Relaxed structures: Ra2ScCuO4

In Ra2ScCuO4, one Sc atom in 4 was replaced by Ti, Mn or Sn. All runs used one cell of 32 atoms, in which the atoms and the lattice relaxed.

Ra2ScCuO4 (P4/mmm), relaxed in r2SCAN:
{"group": "P4/mmm", "cell": {"a": 4.202, "c": 7.977}, "sites": [["Cu", "1c", 0.5, 0.5, 0], ["O", "2e", 0, 0.5, 0.5], ["O", "2h", 0.5, 0.5, 0.2243], ["Ra", "2g", 0, 0, 0.2608], ["Sc", "1d", 0.5, 0.5, 0.5]]}

Ra2ScCuO4 (P4/mmm), relaxed in PBEsol:
{"group": "P4/mmm", "cell": {"a": 4.168, "c": 7.918}, "sites": [["Cu", "1c", 0.5, 0.5, 0], ["O", "2e", 0, 0.5, 0.5], ["O", "2h", 0.5, 0.5, 0.2254], ["Ra", "2g", 0, 0, 0.2613], ["Sc", "1d", 0.5, 0.5, 0.5]]}

Ra2ScCuO4 (P4/mmm), relaxed in r2SCAN+rVV10:
{"group": "P4/mmm", "cell": {"a": 4.183, "c": 7.943}, "sites": [["Cu", "1c", 0.5, 0.5, 0], ["O", "2e", 0, 0.5, 0.5], ["O", "2h", 0.5, 0.5, 0.2246], ["Ra", "2g", 0, 0, 0.2599], ["Sc", "1d", 0.5, 0.5, 0.5]]}

Ti substituting for Sc in Ra2ScCuO4 (P4/mmm), 1 in 4, spin-polarized, relaxed in r2SCAN:
{"group": "I4/mmm", "cell": {"a": 8.359, "c": 15.829}, "sites": [["Cu", "4d", 0, 0.5, 0.25], ["Cu", "4e", 0, 0, 0.2546], ["O", "4e", 0, 0, 0.1403], ["O", "4e", 0, 0, 0.3703], ["O", "8g", 0, 0.5, 0.1361], ["O", "8i", 0, 0.2506, 0], ["O", "8j", 0, 0.2396, 0.5], ["Ra", "16m", 0.2494, 0.2494, 0.1212], ["Sc", "2a", 0, 0, 0], ["Sc", "4c", 0, 0.5, 0], ["Ti", "2b", 0, 0, 0.5]]}

Ti substituting for Sc in Ra2ScCuO4 (P4/mmm), 1 in 4, spin-polarized, relaxed in PBEsol:
{"group": "I4/mmm", "cell": {"a": 8.292, "c": 15.709}, "sites": [["Cu", "4d", 0, 0.5, 0.25], ["Cu", "4e", 0, 0, 0.2547], ["O", "4e", 0, 0, 0.14], ["O", "4e", 0, 0, 0.3707], ["O", "8g", 0, 0.5, 0.1357], ["O", "8i", 0, 0.2507, 0], ["O", "8j", 0, 0.2399, 0.5], ["Ra", "16m", 0.2494, 0.2494, 0.121], ["Sc", "2a", 0, 0, 0], ["Sc", "4c", 0, 0.5, 0], ["Ti", "2b", 0, 0, 0.5]]}

Ti substituting for Sc in Ra2ScCuO4 (P4/mmm), 1 in 4, spin-polarized, relaxed in r2SCAN+rVV10:
{"group": "I4/mmm", "cell": {"a": 8.32, "c": 15.766}, "sites": [["Cu", "4d", 0, 0.5, 0.25], ["Cu", "4e", 0, 0, 0.2547], ["O", "4e", 0, 0, 0.1403], ["O", "4e", 0, 0, 0.3704], ["O", "8g", 0, 0.5, 0.136], ["O", "8i", 0, 0.2506, 0], ["O", "8j", 0, 0.2397, 0.5], ["Ra", "16m", 0.2494, 0.2494, 0.1216], ["Sc", "2a", 0, 0, 0], ["Sc", "4c", 0, 0.5, 0], ["Ti", "2b", 0, 0, 0.5]]}

Mn substituting for Sc in Ra2ScCuO4 (P4/mmm), 1 in 4, spin-polarized, relaxed in r2SCAN:
{"group": "I4/mmm", "cell": {"a": 8.281, "c": 16.187}, "sites": [["Cu", "4d", 0, 0.5, 0.25], ["Cu", "4e", 0, 0, 0.2433], ["Mn", "2b", 0, 0, 0.5], ["O", "4e", 0, 0, 0.1327], ["O", "4e", 0, 0, 0.3528], ["O", "8g", 0, 0.5, 0.1382], ["O", "8i", 0, 0.2537, 0], ["O", "8j", 0, 0.2372, 0.5], ["Ra", "16m", 0.247, 0.247, 0.3798], ["Sc", "2a", 0, 0, 0], ["Sc", "4c", 0, 0.5, 0]]}

Mn substituting for Sc in Ra2ScCuO4 (P4/mmm), 1 in 4, spin-polarized, relaxed in PBEsol:
{"group": "I4/mmm", "cell": {"a": 8.213, "c": 16.051}, "sites": [["Cu", "4d", 0, 0.5, 0.25], ["Cu", "4e", 0, 0, 0.244], ["Mn", "2b", 0, 0, 0.5], ["O", "4e", 0, 0, 0.1327], ["O", "4e", 0, 0, 0.3542], ["O", "8g", 0, 0.5, 0.1377], ["O", "8i", 0, 0.2534, 0], ["O", "8j", 0, 0.237, 0.5], ["Ra", "16m", 0.2469, 0.2469, 0.38], ["Sc", "2a", 0, 0, 0], ["Sc", "4c", 0, 0.5, 0]]}

Mn substituting for Sc in Ra2ScCuO4 (P4/mmm), 1 in 4, spin-polarized, relaxed in r2SCAN+rVV10:
{"group": "I4/mmm", "cell": {"a": 8.248, "c": 16.096}, "sites": [["Cu", "4d", 0, 0.5, 0.25], ["Cu", "4e", 0, 0, 0.2439], ["Mn", "2b", 0, 0, 0.5], ["O", "4e", 0, 0, 0.1331], ["O", "4e", 0, 0, 0.3539], ["O", "8g", 0, 0.5, 0.1379], ["O", "8i", 0, 0.2533, 0], ["O", "8j", 0, 0.2376, 0.5], ["Ra", "16m", 0.2471, 0.2471, 0.3794], ["Sc", "2a", 0, 0, 0], ["Sc", "4c", 0, 0.5, 0]]}

Sn substituting for Sc in Ra2ScCuO4 (P4/mmm), 1 in 4, spin-polarized, relaxed in r2SCAN:
{"group": "I4/mmm", "cell": {"a": 8.396, "c": 15.943}, "sites": [["Cu", "4d", 0, 0.5, 0.25], ["Cu", "4e", 0, 0, 0.2514], ["O", "4e", 0, 0, 0.138], ["O", "4e", 0, 0, 0.3656], ["O", "8g", 0, 0.5, 0.1363], ["O", "8i", 0, 0.2507, 0], ["O", "8j", 0, 0.2457, 0.5], ["Ra", "16m", 0.2469, 0.2469, 0.1218], ["Sc", "2a", 0, 0, 0], ["Sc", "4c", 0, 0.5, 0], ["Sn", "2b", 0, 0, 0.5]]}

Sn substituting for Sc in Ra2ScCuO4 (P4/mmm), 1 in 4, spin-polarized, relaxed in PBEsol:
{"group": "I4/mmm", "cell": {"a": 8.341, "c": 15.853}, "sites": [["Cu", "4d", 0, 0.5, 0.25], ["Cu", "4e", 0, 0, 0.2507], ["O", "4e", 0, 0, 0.137], ["O", "4e", 0, 0, 0.3649], ["O", "8g", 0, 0.5, 0.1362], ["O", "8i", 0, 0.2508, 0], ["O", "8j", 0, 0.2473, 0.5], ["Ra", "16m", 0.2468, 0.2468, 0.1212], ["Sc", "2a", 0, 0, 0], ["Sc", "4c", 0, 0.5, 0], ["Sn", "2b", 0, 0, 0.5]]}

Sn substituting for Sc in Ra2ScCuO4 (P4/mmm), 1 in 4, spin-polarized, relaxed in r2SCAN+rVV10:
{"group": "I4/mmm", "cell": {"a": 8.355, "c": 15.878}, "sites": [["Cu", "4d", 0, 0.5, 0.25], ["Cu", "4e", 0, 0, 0.2514], ["O", "4e", 0, 0, 0.1378], ["O", "4e", 0, 0, 0.3656], ["O", "8g", 0, 0.5, 0.1362], ["O", "8i", 0, 0.2505, 0], ["O", "8j", 0, 0.246, 0.5], ["Ra", "16m", 0.2469, 0.2469, 0.1223], ["Sc", "2a", 0, 0, 0], ["Sc", "4c", 0, 0.5, 0], ["Sn", "2b", 0, 0, 0.5]]}
